Relaxed structures: Ti3Pd5

One point defect at a time was put into Ti3Pd5: Ti vacancy (next to 10 Pd and 2 Ti); C interstitial. The perfect cell has 32 atoms. Its lattice was held, and the atoms relaxed.

Ti3Pd5 (Ibam), relaxed in r2SCAN:
{"group": "Ibam", "cell": {"a": 5.41, "b": 10.9, "c": 8.269}, "sites": [["Pd", "4b", 0, 0.5, 0.25], ["Pd", "8g", 0, 0.2441, 0.25], ["Pd", "8j", 0.2098, 0.1027, 0.5], ["Ti", "4a", 0, 0, 0.25], ["Ti", "8j", 0.2041, 0.353, 0.5]]}

Ti3Pd5 (started in Ibam), relaxed in PBEsol (doubtful: it relaxed to a cell whose proportions differ from the given one's by over 8%):
{"group": "C2/m", "cell": {"a": 12.119, "b": 8.153, "c": 5.389, "beta": 116.4}, "sites": [["Pd", "4h", 0, 0.25, 0.5], ["Pd", "4i", 0.1052, 0, 0.3189], ["Pd", "4i", 0.1053, 0.5, 0.8914], ["Pd", "8j", 0.2449, 0.25, 0.2449], ["Ti", "4g", 0, 0.25, 0], ["Ti", "4i", 0.1456, 0, 0.8534], ["Ti", "4i", 0.1456, 0.5, 0.4377]]}

Ti3Pd5 (Ibam), relaxed in r2SCAN+D3(BJ)-ATM:
{"group": "Ibam", "cell": {"a": 5.399, "b": 10.873, "c": 8.239}, "sites": [["Pd", "4b", 0, 0.5, 0.25], ["Pd", "8g", 0, 0.2442, 0.25], ["Pd", "8j", 0.2107, 0.1031, 0.5], ["Ti", "4a", 0, 0, 0.25], ["Ti", "8j", 0.2048, 0.3532, 0.5]]}

A neutral Ti vacancy (next to 10 Pd and 2 Ti) in Ti3Pd5 (Ibam), 32-atom cell, relaxed in r2SCAN:
31
Lattice="-2.7052 5.45 -4.1345 2.7052 -5.45 -4.1345 -8.1157 -5.45 4.1345" pbc="T T T"
Pd 0.063 -2.652 -6.167
Ti -0.032 0.026 -6.197
Pd -3.944 -4.268 -4.135
Pd 1.561 -4.301 -4.135
Ti -1.12 -3.883 -4.135
Ti -6.612 -3.775 -4.135
Ti -3.809 -1.613 -4.135
Pd -1.15 -1.133 -4.135
Pd -4.397 0.984 -4.135
Ti -1.623 1.622 -4.135
Ti -2.82 -5.548 -2.218
Pd -0.01 -5.445 -2.065
Pd -2.63 -2.824 -2.076
Pd -8.048 -2.729 -2.095
Pd -5.327 -2.65 -2.117
Pd 0.063 -2.652 -2.102
Pd -2.715 0.005 -2.069
Ti -0.032 0.026 -2.072
Pd -5.335 2.626 -2.059
Pd -5.343 -8.179 -2.039
Pd -2.622 -8.1 -2.018
Pd -5.461 -5.385 -2.043
Ti -5.525 -0.098 -1.917
Ti -6.494 -6.979 0
Pd -3.819 -6.54 0
Pd -7.013 -4.31 0
Ti -4.31 -3.907 0
Ti -1.531 -1.658 0
Pd -4.156 -1.23 0
Pd -9.684 -1.11 0
Pd -5.461 -5.385 2.043

A neutral Ti vacancy (next to 10 Pd and 2 Ti) in Ti3Pd5 (Ibam), 32-atom cell, relaxed in PBEsol (doubtful: it relaxed to a cell whose proportions differ from the given one's by over 8%):
31
Lattice="-2.6943 5.4273 -4.0766 2.6943 -5.4273 -4.0766 -8.083 -5.4273 4.0766" pbc="T T T"
Pd 0.054 -2.651 -6.084
Ti -0.021 0.029 -6.102
Pd 1.541 -4.255 -4.077
Pd -3.946 -4.224 -4.077
Ti -1.128 -3.882 -4.077
Ti -6.6 -3.769 -4.077
Ti -3.807 -1.587 -4.077
Pd -1.161 -1.155 -4.077
Pd -4.361 0.997 -4.077
Ti -1.597 1.603 -4.077
Ti -2.808 -5.53 -2.203
Pd -5.32 -2.652 -2.078
Pd 0.054 -2.651 -2.069
Ti -0.021 0.029 -2.051
Pd -5.336 -8.138 -2.028
Pd -2.626 -8.079 -1.999
Pd -5.438 -5.369 -2.019
Pd -0.005 -5.424 -2.039
Pd -2.629 -2.804 -2.044
Pd -8.031 -2.711 -2.048
Pd -2.7 0.003 -2.037
Pd -5.323 2.623 -2.033
Ti -5.502 -0.103 -1.874
Ti -6.481 -6.94 0
Pd -3.809 -6.526 0
Pd -6.942 -4.244 0
Ti -4.269 -3.9 0
Ti -1.5 -1.635 0
Pd -4.121 -1.246 0
Pd -9.62 -1.125 0
Pd -5.438 -5.369 2.019

A neutral Ti vacancy (next to 10 Pd and 2 Ti) in Ti3Pd5 (Ibam), 32-atom cell, relaxed in r2SCAN+D3(BJ)-ATM:
31
Lattice="-2.6993 5.4365 -4.1196 2.6993 -5.4365 -4.1196 -8.0979 -5.4365 4.1196" pbc="T T T"
Ti -0.029 0.027 -6.174
Pd 0.06 -2.647 -6.146
Pd -3.942 -4.255 -4.12
Pd 1.554 -4.285 -4.12
Ti -1.121 -3.877 -4.12
Ti -6.6 -3.768 -4.12
Ti -3.804 -1.605 -4.12
Pd -1.152 -1.134 -4.12
Pd -4.38 0.986 -4.12
Ti -1.617 1.614 -4.12
Ti -2.813 -5.535 -2.214
Pd -0.009 -5.432 -2.059
Pd -2.627 -2.816 -2.068
Pd -8.034 -2.72 -2.08
Pd -5.321 -2.645 -2.104
Pd 0.06 -2.647 -2.093
Pd -2.708 0.004 -2.061
Ti -0.029 0.027 -2.065
Pd -5.326 2.62 -2.052
Pd -5.334 -8.156 -2.04
Pd -2.621 -8.082 -2.016
Pd -5.448 -5.374 -2.038
Ti -5.513 -0.099 -1.906
Ti -6.482 -6.96 0
Pd -3.812 -6.527 0
Pd -6.987 -4.288 0
Ti -4.294 -3.899 0
Ti -1.522 -1.649 0
Pd -4.144 -1.231 0
Pd -9.651 -1.112 0
Pd -5.448 -5.374 2.038

A neutral C interstitial in Ti3Pd5 (Ibam), 32-atom cell, relaxed in r2SCAN:
{"group": "C2/m", "cell": {"a": 12.169, "b": 8.269, "c": 10.821, "beta": 116.4}, "sites": [["C", "2c", 0, 0, 0.5], ["Pd", "4i", 0.0983, 0, 0.1595], ["Pd", "4i", 0.1034, 0.5, 0.4478], ["Pd", "4i", 0.1051, 0.5, 0.9484], ["Pd", "4i", 0.1352, 0, 0.7002], ["Pd", "8j", 0.0045, 0.2532, 0.7525], ["Pd", "8j", 0.24, 0.2474, 0.1198], ["Pd", "8j", 0.2496, 0.2552, 0.6247], ["Ti", "4g", 0, 0.2509, 0], ["Ti", "4h", 0, 0.2438, 0.5], ["Ti", "4i", 0.1356, 0.5, 0.222], ["Ti", "4i", 0.1409, 0, 0.4298], ["Ti", "4i", 0.1489, 0.5, 0.719], ["Ti", "4i", 0.1497, 0, 0.9385]]}

A neutral C interstitial in Ti3Pd5 (Ibam), 32-atom cell, relaxed in PBEsol (doubtful: it relaxed to a cell whose proportions differ from the given one's by over 8%):
{"group": "C2/m", "cell": {"a": 12.119, "b": 8.153, "c": 10.777, "beta": 116.4}, "sites": [["C", "2c", 0, 0, 0.5], ["Pd", "4i", 0.1013, 0, 0.1614], ["Pd", "4i", 0.1064, 0.5, 0.4464], ["Pd", "4i", 0.1079, 0.5, 0.9468], ["Pd", "4i", 0.1337, 0, 0.6985], ["Pd", "8j", 0.004, 0.2527, 0.7527], ["Pd", "8j", 0.2413, 0.2483, 0.1205], ["Pd", "8j", 0.2499, 0.2543, 0.625], ["Ti", "4g", 0, 0.252, 0], ["Ti", "4h", 0, 0.2464, 0.5], ["Ti", "4i", 0.1355, 0.5, 0.219], ["Ti", "4i", 0.1397, 0, 0.4298], ["Ti", "4i", 0.1473, 0, 0.9373], ["Ti", "4i", 0.1478, 0.5, 0.7173]]}

A neutral C interstitial in Ti3Pd5 (Ibam), 32-atom cell, relaxed in r2SCAN+D3(BJ)-ATM:
{"group": "C2/m", "cell": {"a": 12.14, "b": 8.239, "c": 10.797, "beta": 116.41}, "sites": [["C", "2b", 0, 0.5, 0], ["Pd", "4i", 0.0988, 0.5, 0.6601], ["Pd", "4i", 0.1039, 0, 0.9474], ["Pd", "4i", 0.1056, 0, 0.4481], ["Pd", "4i", 0.1351, 0.5, 0.2002], ["Pd", "8j", 0.0045, 0.2469, 0.2525], ["Pd", "8j", 0.2402, 0.2526, 0.6198], ["Pd", "8j", 0.2496, 0.245, 0.1247], ["Ti", "4g", 0, 0.2558, 0], ["Ti", "4h", 0, 0.249, 0.5], ["Ti", "4i", 0.1355, 0, 0.7214], ["Ti", "4i", 0.1408, 0.5, 0.9299], ["Ti", "4i", 0.1486, 0, 0.2187], ["Ti", "4i", 0.1492, 0.5, 0.4383]]}
